Relaxed crystal structures

Ga2GeSb (I4/mmm), relaxed in r2SCAN+rVV10:
{"group": "I4/mmm", "cell": {"a": 5.522, "c": 5.606}, "sites": [["Ga", "4c", 0, 0.5, 0], ["Ge", "2a", 0, 0, 0], ["Sb", "2b", 0, 0, 0.5]]}

Ga2GeSb (I-42d), relaxed in r2SCAN+rVV10:
{"group": "I-42d", "cell": {"a": 5.89, "c": 11.739}, "sites": [["Ge", "4a", 0, 0, 0], ["Sb", "4b", 0, 0, 0.5], ["Ga", "8d", 0.2208, 0.25, 0.125]]}

Ga2GeSb (Amm2), relaxed in r2SCAN+rVV10:
{"group": "Amm2", "cell": {"a": 4.188, "b": 4.187, "c": 222.365}, "sites": [["Ga", "2a", 0, 0, 0], ["Ge", "2b", 0.5, 0, 0.0062], ["Ge", "2b", 0.5, 0, 0.5124], ["Ge", "2a", 0, 0, 0.5185], ["Ge", "2a", 0, 0, 0.0247], ["Ge", "2b", 0.5, 0, 0.0308], ["Ge", "2b", 0.5, 0, 0.5369], ["Ge", "2a", 0, 0, 0.5431], ["Ge", "2a", 0, 0, 0.0492], ["Ge", "2b", 0.5, 0, 0.0553], ["Ge", "2b", 0.5, 0, 0.5615], ["Ge", "2a", 0, 0, 0.5676], ["Ge", "2a", 0, 0, 0.0738], ["Ge", "2b", 0.5, 0, 0.0799], ["Ge", "2b", 0.5, 0, 0.586], ["Ge", "2a", 0, 0, 0.5922], ["Ge", "2a", 0, 0, 0.0983], ["Ge", "2b", 0.5, 0, 0.1044], ["Ge", "2b", 0.5, 0, 0.6105], ["Ge", "2a", 0, 0, 0.6167], ["Ge", "2a", 0, 0, 0.1228], ["Ga", "2b", 0.5, 0, 0.1287], ["Sb", "2b", 0.5, 0, 0.6359], ["Ga", "2a", 0, 0, 0.6429], ["Sb", "2a", 0, 0, 0.15], ["Ga", "2b", 0.5, 0, 0.1571], ["Sb", "2b", 0.5, 0, 0.6642], ["Ga", "2a", 0, 0, 0.6712], ["Sb", "2a", 0, 0, 0.1783], ["Ga", "2b", 0.5, 0, 0.1853], ["Sb", "2b", 0.5, 0, 0.6924], ["Ga", "2a", 0, 0, 0.6994], ["Sb", "2a", 0, 0, 0.2065], ["Ga", "2b", 0.5, 0, 0.2135], ["Sb", "2b", 0.5, 0, 0.7205], ["Ga", "2a", 0, 0, 0.7276], ["Sb", "2a", 0, 0, 0.2346], ["Ga", "2b", 0.5, 0, 0.2417], ["Sb", "2b", 0.5, 0, 0.7487], ["Ga", "2a", 0, 0, 0.7558], ["Sb", "2a", 0, 0, 0.2628], ["Ga", "2b", 0.5, 0, 0.2699], ["Sb", "2b", 0.5, 0, 0.7769], ["Ga", "2a", 0, 0, 0.7839], ["Sb", "2a", 0, 0, 0.291], ["Ga", "2b", 0.5, 0, 0.298], ["Sb", "2b", 0.5, 0, 0.8051], ["Ga", "2a", 0, 0, 0.8121], ["Sb", "2a", 0, 0, 0.3192], ["Ga", "2b", 0.5, 0, 0.3262], ["Sb", "2b", 0.5, 0, 0.8333], ["Ga", "2a", 0, 0, 0.8403], ["Sb", "2a", 0, 0, 0.3474], ["Ga", "2b", 0.5, 0, 0.3544], ["Sb", "2b", 0.5, 0, 0.8614], ["Ga", "2a", 0, 0, 0.8685], ["Sb", "2a", 0, 0, 0.3755], ["Ga", "2b", 0.5, 0, 0.3826], ["Sb", "2b", 0.5, 0, 0.8896], ["Ga", "2a", 0, 0, 0.8967], ["Sb", "2a", 0, 0, 0.4038], ["Ga", "2b", 0.5, 0, 0.4113], ["Ga", "2a", 0, 0, 0.4198], ["Ga", "2b", 0.5, 0, 0.9187], ["Ga", "2b", 0.5, 0, 0.4289], ["Ga", "2a", 0, 0, 0.9277], ["Ga", "2a", 0, 0, 0.4374], ["Ga", "2b", 0.5, 0, 0.9376], ["Ga", "2b", 0.5, 0, 0.4467], ["Ga", "2a", 0, 0, 0.9464], ["Ga", "2a", 0, 0, 0.4553], ["Ga", "2b", 0.5, 0, 0.9558], ["Ga", "2b", 0.5, 0, 0.4648], ["Ga", "2a", 0, 0, 0.9644], ["Ga", "2a", 0, 0, 0.4734], ["Ga", "2b", 0.5, 0, 0.974], ["Ga", "2b", 0.5, 0, 0.4835], ["Ga", "2a", 0, 0, 0.9823], ["Ga", "2a", 0, 0, 0.4924], ["Ga", "2b", 0.5, 0, 0.9918]]}

Ga2GeSb (Pm), relaxed in r2SCAN+rVV10:
{"group": "Pm", "cell": {"a": 4.269, "b": 4.235, "c": 98.525, "beta": 89.97}, "sites": [["Ga", "1a", 0, 0, 0], ["Ge", "1b", -0.0283, 0.5, 0.0138], ["Ge", "1b", 0.4724, 0.5, 0.0273], ["Ge", "1a", 0.4742, 0, 0.0411], ["Ge", "1a", -0.0261, 0, 0.0547], ["Ge", "1b", -0.0264, 0.5, 0.0685], ["Ge", "1b", 0.4733, 0.5, 0.0821], ["Ge", "1a", 0.4733, 0, 0.0958], ["Ge", "1a", -0.027, 0, 0.1094], ["Ge", "1b", -0.0274, 0.5, 0.1231], ["Ge", "1b", 0.4724, 0.5, 0.1367], ["Ge", "1a", 0.4722, 0, 0.1505], ["Ge", "1a", -0.028, 0, 0.1641], ["Ge", "1b", -0.0283, 0.5, 0.1778], ["Ge", "1b", 0.4716, 0.5, 0.1914], ["Ge", "1a", 0.4713, 0, 0.2051], ["Ge", "1a", -0.0288, 0, 0.2187], ["Ge", "1b", -0.029, 0.5, 0.2325], ["Ge", "1b", 0.4708, 0.5, 0.2461], ["Ga", "1a", 0.4704, 0, 0.2591], ["Sb", "1a", -0.0298, 0, 0.275], ["Ga", "1b", -0.0297, 0.5, 0.2907], ["Sb", "1b", 0.4701, 0.5, 0.3064], ["Ga", "1a", 0.4698, 0, 0.3222], ["Sb", "1a", -0.0303, 0, 0.3379], ["Ga", "1b", -0.0305, 0.5, 0.3536], ["Sb", "1b", 0.4693, 0.5, 0.3693], ["Ga", "1a", 0.4691, 0, 0.385], ["Sb", "1a", -0.0311, 0, 0.4007], ["Ga", "1b", -0.0312, 0.5, 0.4164], ["Sb", "1b", 0.4686, 0.5, 0.4321], ["Ga", "1a", 0.4685, 0, 0.4478], ["Sb", "1a", -0.0317, 0, 0.4635], ["Ga", "1b", -0.0318, 0.5, 0.4792], ["Sb", "1b", 0.468, 0.5, 0.4948], ["Ga", "1a", 0.4679, 0, 0.5106], ["Sb", "1a", -0.0322, 0, 0.5262], ["Ga", "1b", -0.0324, 0.5, 0.542], ["Sb", "1b", 0.4675, 0.5, 0.5576], ["Ga", "1a", 0.4674, 0, 0.5734], ["Sb", "1a", -0.0328, 0, 0.589], ["Ga", "1b", -0.0328, 0.5, 0.6048], ["Sb", "1b", 0.467, 0.5, 0.6204], ["Ga", "1a", 0.467, 0, 0.6362], ["Sb", "1a", -0.0332, 0, 0.6518], ["Ga", "1b", -0.0332, 0.5, 0.6675], ["Sb", "1b", 0.4667, 0.5, 0.6832], ["Ga", "1a", 0.4667, 0, 0.6989], ["Sb", "1a", -0.0335, 0, 0.7146], ["Ga", "1b", -0.0334, 0.5, 0.7303], ["Sb", "1b", 0.4664, 0.5, 0.7459], ["Ga", "1a", 0.4668, 0, 0.7617], ["Sb", "1a", -0.0335, 0, 0.7774], ["Ga", "1b", -0.034, 0.5, 0.7932], ["Sb", "1b", 0.4652, 0.5, 0.8088], ["Ga", "1a", 0.4846, 0, 0.8252], ["Ga", "1a", -0.035, 0, 0.8381], ["Ga", "1b", 0.2351, 0.5, 0.8448], ["Ga", "1a", 0.9546, 0, 0.864], ["Ga", "1b", 0.595, 0.5, 0.8644], ["Ga", "1a", 0.4503, 0, 0.8801], ["Ga", "1b", 0.0866, 0.5, 0.8808], ["Ga", "1a", 0.5676, 0, 0.9046], ["Ga", "1b", 0.9262, 0.5, 0.9049], ["Ga", "1a", 0.0673, 0, 0.9204], ["Ga", "1b", 0.4269, 0.5, 0.9205], ["Ga", "1a", 0.9538, 0, 0.945], ["Ga", "1b", 0.5828, 0.5, 0.9446], ["Ga", "1a", 0.4555, 0, 0.9607], ["Ga", "1b", 0.0916, 0.5, 0.9614], ["Ga", "1a", 0.4688, 0, 0.986], ["Ga", "1b", 0.7949, 0.5, 0.9833]]}

Ga2GeSb (Cm), relaxed in r2SCAN+rVV10:
{"group": "Cm", "cell": {"a": 7.369, "b": 4.215, "c": 127.593, "beta": 88.5}, "sites": [["Ge", "2a", 0, 0, 0], ["Ge", "2a", 0.3305, 0, 0.0059], ["Ge", "2a", 0.3249, 0, 0.0253], ["Ge", "2a", 0.655, 0, 0.031], ["Ge", "2a", 0.6457, 0, 0.0504], ["Ge", "2a", 0.9758, 0, 0.0561], ["Ge", "2a", 0.9666, 0, 0.0754], ["Ge", "2a", 0.2967, 0, 0.0812], ["Ge", "2a", 0.2876, 0, 0.1005], ["Ge", "2a", 0.6176, 0, 0.1063], ["Ge", "2a", 0.6085, 0, 0.1256], ["Ge", "2a", 0.9385, 0, 0.1314], ["Ge", "2a", 0.9294, 0, 0.1507], ["Ge", "2a", 0.2594, 0, 0.1565], ["Ge", "2a", 0.2503, 0, 0.1758], ["Ge", "2a", 0.5803, 0, 0.1816], ["Ge", "2a", 0.5712, 0, 0.2009], ["Ge", "2a", 0.9013, 0, 0.2066], ["Ge", "2a", 0.8921, 0, 0.226], ["Ge", "2a", 0.2221, 0, 0.2318], ["Ga", "2a", 0.213, 0, 0.251], ["Sb", "2a", 0.5418, 0, 0.2584], ["Ga", "2a", 0.5324, 0, 0.279], ["Sb", "2a", 0.8613, 0, 0.2863], ["Ga", "2a", 0.8518, 0, 0.3069], ["Sb", "2a", 0.1807, 0, 0.3142], ["Ga", "2a", 0.1713, 0, 0.3349], ["Sb", "2a", 0.5002, 0, 0.3421], ["Ga", "2a", 0.4909, 0, 0.3628], ["Sb", "2a", 0.8198, 0, 0.37], ["Ga", "2a", 0.8104, 0, 0.3906], ["Sb", "2a", 0.1394, 0, 0.3979], ["Ga", "2a", 0.13, 0, 0.4185], ["Sb", "2a", 0.4589, 0, 0.4258], ["Ga", "2a", 0.4496, 0, 0.4464], ["Sb", "2a", 0.7785, 0, 0.4536], ["Ga", "2a", 0.7691, 0, 0.4743], ["Sb", "2a", 0.0981, 0, 0.4815], ["Ga", "2a", 0.0887, 0, 0.5022], ["Sb", "2a", 0.4176, 0, 0.5094], ["Ga", "2a", 0.4082, 0, 0.5301], ["Sb", "2a", 0.7372, 0, 0.5373], ["Ga", "2a", 0.7277, 0, 0.558], ["Sb", "2a", 0.0567, 0, 0.5652], ["Ga", "2a", 0.0473, 0, 0.5858], ["Sb", "2a", 0.3762, 0, 0.5931], ["Ga", "2a", 0.3668, 0, 0.6137], ["Sb", "2a", 0.6957, 0, 0.6209], ["Ga", "2a", 0.6863, 0, 0.6416], ["Sb", "2a", 0.0152, 0, 0.6488], ["Ga", "2a", 1.0058, 0, 0.6695], ["Sb", "2a", 0.3347, 0, 0.6767], ["Ga", "2a", 0.3253, 0, 0.6974], ["Sb", "2a", 0.6542, 0, 0.7046], ["Ga", "2a", 0.6446, 0, 0.7253], ["Sb", "2a", 0.9736, 0, 0.7325], ["Ga", "2a", 0.9641, 0, 0.7532], ["Sb", "2a", 0.2931, 0, 0.7604], ["Ga", "2a", 0.2742, 0, 0.7811], ["Sb", "2a", 0.6035, 0, 0.7884], ["Ga", "2a", 0.6608, 0, 0.8089], ["Ga", "2a", 0.9811, 0, 0.814], ["Ga", "2a", 0.4347, 0, 0.8269], ["Ga", "2a", 0.1187, 0, 0.8334], ["Ga", "2a", 0.625, 0, 0.8455], ["Ga", "2a", 0.9322, 0, 0.8519], ["Ga", "2a", 0.4284, 0, 0.864], ["Ga", "2a", 0.1141, 0, 0.8702], ["Ga", "2a", 0.6063, 0, 0.8823], ["Ga", "2a", 0.9155, 0, 0.8886], ["Ga", "2a", 0.4094, 0, 0.9007], ["Ga", "2a", 0.095, 0, 0.907], ["Ga", "2a", 0.5904, 0, 0.9191], ["Ga", "2a", 0.8993, 0, 0.9253], ["Ga", "2a", 0.3947, 0, 0.9375], ["Ga", "2a", 0.0806, 0, 0.9438], ["Ga", "2a", 0.5678, 0, 0.956], ["Ga", "2a", 0.8783, 0, 0.9626], ["Ga", "2a", 0.4018, 0, 0.9754], ["Ga", "2a", 0.076, 0, 0.9809]]}

Ga2GeSb (P-3m1), relaxed in r2SCAN+rVV10:
{"group": "P-3m1", "cell": {"a": 4.106, "c": 13.084}, "sites": [["Ge", "2d", "1/3", "2/3", 0.0295], ["Ga", "2d", "1/3", "2/3", 0.2171], ["Sb", "2c", 0, 0, 0.314], ["Ga", "2d", "2/3", "1/3", 0.4473]]}

GaGe (F-43m), no spin, relaxed in r2SCAN+rVV10:
{"group": "F-43m", "cell": {"a": 5.685}, "sites": [["Ga", "4a", 0, 0, 0], ["Ge", "4c", 0.25, 0.25, 0.25]]}

Ga2GeSb (Cm), relaxed in r2SCAN+rVV10:
{"group": "Cm", "cell": {"a": 7.265, "b": 4.172, "c": 26.794, "beta": 83.01}, "sites": [["Ge", "2a", 0, 0, 0], ["Ge", "2a", 0.3196, 0, 0.0294], ["Ge", "2a", 0.2802, 0, 0.122], ["Ge", "2a", 0.6, 0, 0.1508], ["Ga", "2a", 0.5584, 0, 0.2428], ["Sb", "2a", 0.8739, 0, 0.2802], ["Ga", "2a", 0.8297, 0, 0.3787], ["Sb", "2a", 0.1459, 0, 0.4151], ["Ga", "2a", 0.1016, 0, 0.5139], ["Sb", "2a", 0.4181, 0, 0.5499], ["Ga", "2a", 0.3653, 0, 0.649], ["Sb", "2a", 0.682, 0, 0.6855], ["Ga", "2a", 0.6899, 0, 0.7846], ["Ga", "2a", 0.0063, 0, 0.8131], ["Ga", "2a", 0.4276, 0, 0.8762], ["Ga", "2a", 0.0864, 0, 0.9082]]}

Ga2GeSb (R3m), relaxed in r2SCAN+rVV10:
{"group": "R3m", "cell": {"a": 4.184, "c": 79.973}, "sites": [["Ga", "3a", 0, 0, 0], ["Ga", "3a", 0, 0, 0.0304], ["Ga", "3a", 0, 0, 0.062], ["Ga", "3a", 0, 0, 0.2437], ["Ga", "3a", 0, 0, 0.3775], ["Ga", "3a", 0, 0, 0.6218], ["Ga", "3a", 0, 0, 0.7398], ["Ga", "3a", 0, 0, 0.8657], ["Ge", "3a", 0, 0, 0.114], ["Ge", "3a", 0, 0, 0.1448], ["Ge", "3a", 0, 0, 0.4873], ["Ge", "3a", 0, 0, 0.771], ["Sb", "3a", 0, 0, 0.2765], ["Sb", "3a", 0, 0, 0.5205], ["Sb", "3a", 0, 0, 0.6546], ["Sb", "3a", 0, 0, 0.8985]]}

Ga2GeSb (R3m), no spin, relaxed in r2SCAN+rVV10:
{"group": "R3m", "cell": {"a": 4.178, "c": 79.986}, "sites": [["Sb", "3a", 0, 0, 0.9974], ["Ga", "3a", 0, 0, 0.0298], ["Ga", "3a", 0, 0, 0.0615], ["Sb", "3a", 0, 0, 0.241], ["Ga", "3a", 0, 0, 0.3754], ["Sb", "3a", 0, 0, 0.6191], ["Ga", "3a", 0, 0, 0.7386], ["Sb", "3a", 0, 0, 0.8629], ["Ge", "3a", 0, 0, 0.1127], ["Ge", "3a", 0, 0, 0.1436], ["Ge", "3a", 0, 0, 0.4865], ["Ge", "3a", 0, 0, 0.7697], ["Ga", "3a", 0, 0, 0.2738], ["Ga", "3a", 0, 0, 0.517], ["Ga", "3a", 0, 0, 0.652], ["Ga", "3a", 0, 0, 0.8955]]}

Ga2GeSb (P3m1), relaxed in r2SCAN+rVV10:
{"group": "P3m1", "cell": {"a": 4.185, "c": 133.075}, "sites": [["Ge", "1a", 0, 0, 0], ["Ge", "1b", "1/3", "2/3", 0.0057], ["Ge", "1b", "1/3", "2/3", 0.0242], ["Ge", "1c", "2/3", "1/3", 0.0298], ["Ge", "1c", "2/3", "1/3", 0.0483], ["Ge", "1a", 0, 0, 0.0539], ["Ge", "1a", 0, 0, 0.0724], ["Ge", "1b", "1/3", "2/3", 0.0781], ["Ge", "1b", "1/3", "2/3", 0.0966], ["Ge", "1c", "2/3", "1/3", 0.1022], ["Ge", "1c", "2/3", "1/3", 0.1207], ["Ge", "1a", 0, 0, 0.1263], ["Ge", "1a", 0, 0, 0.1448], ["Ge", "1b", "1/3", "2/3", 0.1505], ["Ge", "1b", "1/3", "2/3", 0.169], ["Ge", "1c", "2/3", "1/3", 0.1746], ["Ge", "1c", "2/3", "1/3", 0.1931], ["Ge", "1a", 0, 0, 0.1987], ["Ge", "1a", 0, 0, 0.2172], ["Ge", "1b", "1/3", "2/3", 0.223], ["Ga", "1b", "1/3", "2/3", 0.2413], ["Sb", "1c", "2/3", "1/3", 0.2488], ["Ga", "1c", "2/3", "1/3", 0.2685], ["Sb", "1a", 0, 0, 0.2757], ["Ga", "1a", 0, 0, 0.2955], ["Sb", "1b", "1/3", "2/3", 0.3026], ["Ga", "1b", "1/3", "2/3", 0.3224], ["Sb", "1c", "2/3", "1/3", 0.3295], ["Ga", "1c", "2/3", "1/3", 0.3493], ["Sb", "1a", 0, 0, 0.3564], ["Ga", "1a", 0, 0, 0.3762], ["Sb", "1b", "1/3", "2/3", 0.3833], ["Ga", "1b", "1/3", "2/3", 0.403], ["Sb", "1c", "2/3", "1/3", 0.4101], ["Ga", "1c", "2/3", "1/3", 0.4299], ["Sb", "1a", 0, 0, 0.437], ["Ga", "1a", 0, 0, 0.4568], ["Sb", "1b", "1/3", "2/3", 0.4639], ["Ga", "1b", "1/3", "2/3", 0.4837], ["Sb", "1c", "2/3", "1/3", 0.4908], ["Ga", "1c", "2/3", "1/3", 0.5106], ["Sb", "1a", 0, 0, 0.5176], ["Ga", "1a", 0, 0, 0.5374], ["Sb", "1b", "1/3", "2/3", 0.5445], ["Ga", "1b", "1/3", "2/3", 0.5643], ["Sb", "1c", "2/3", "1/3", 0.5714], ["Ga", "1c", "2/3", "1/3", 0.5912], ["Sb", "1a", 0, 0, 0.5983], ["Ga", "1a", 0, 0, 0.6181], ["Sb", "1b", "1/3", "2/3", 0.6252], ["Ga", "1b", "1/3", "2/3", 0.6449], ["Sb", "1c", "2/3", "1/3", 0.652], ["Ga", "1c", "2/3", "1/3", 0.6718], ["Sb", "1a", 0, 0, 0.6789], ["Ga", "1a", 0, 0, 0.6987], ["Sb", "1b", "1/3", "2/3", 0.7058], ["Ga", "1b", "1/3", "2/3", 0.7256], ["Sb", "1c", "2/3", "1/3", 0.7327], ["Ga", "1c", "2/3", "1/3", 0.7525], ["Sb", "1a", 0, 0, 0.7598], ["Ga", "1a", 0, 0, 0.7798], ["Ga", "1b", "1/3", "2/3", 0.7861], ["Ga", "1c", "2/3", "1/3", 0.798], ["Ga", "1b", "1/3", "2/3", 0.8053], ["Ga", "1b", "1/3", "2/3", 0.8238], ["Ga", "1c", "2/3", "1/3", 0.8302], ["Ga", "1a", 0, 0, 0.8416], ["Ga", "1c", "2/3", "1/3", 0.8495], ["Ga", "1c", "2/3", "1/3", 0.8679], ["Ga", "1a", 0, 0, 0.8742], ["Ga", "1b", "1/3", "2/3", 0.8854], ["Ga", "1a", 0, 0, 0.8935], ["Ga", "1a", 0, 0, 0.912], ["Ga", "1b", "1/3", "2/3", 0.9184], ["Ga", "1c", "2/3", "1/3", 0.9296], ["Ga", "1b", "1/3", "2/3", 0.9377], ["Ga", "1b", "1/3", "2/3", 0.9563], ["Ga", "1a", 0, 0, 0.9626], ["Ga", "1c", "2/3", "1/3", 0.9738], ["Ga", "1a", 0, 0, 0.9817]]}

Ga2GeSb (Cm), relaxed in r2SCAN+rVV10:
{"group": "Cm", "cell": {"a": 7.378, "b": 4.171, "c": 19.748, "beta": 98.22}, "sites": [["Ga", "2a", 0, 0, 0], ["Ga", "2a", 0.031, 0, 0.2583], ["Ga", "2a", 0.2054, 0, 0.6327], ["Ga", "2a", 0.4339, 0, 0.155], ["Ga", "2a", 0.6063, 0, 0.8159], ["Ga", "2a", 0.8072, 0, 0.4466], ["Ge", "2a", 0.0975, 0, 0.1246], ["Ge", "2a", 0.3673, 0, 0.2904], ["Ge", "2a", 0.4665, 0, 0.4145], ["Sb", "2a", 0.2574, 0, 0.7677], ["Sb", "2a", 0.652, 0, 0.9506], ["Sb", "2a", 0.8563, 0, 0.5835]]}

GaGe (C2/m), no spin, relaxed in r2SCAN+rVV10:
{"group": "C2/m", "cell": {"a": 7.329, "b": 4.152, "c": 5.964, "beta": 110.76}, "sites": [["Ge", "4i", 0.9884, 0, 0.2825], ["Ga", "4i", 0.2883, 0, 0.1866]]}
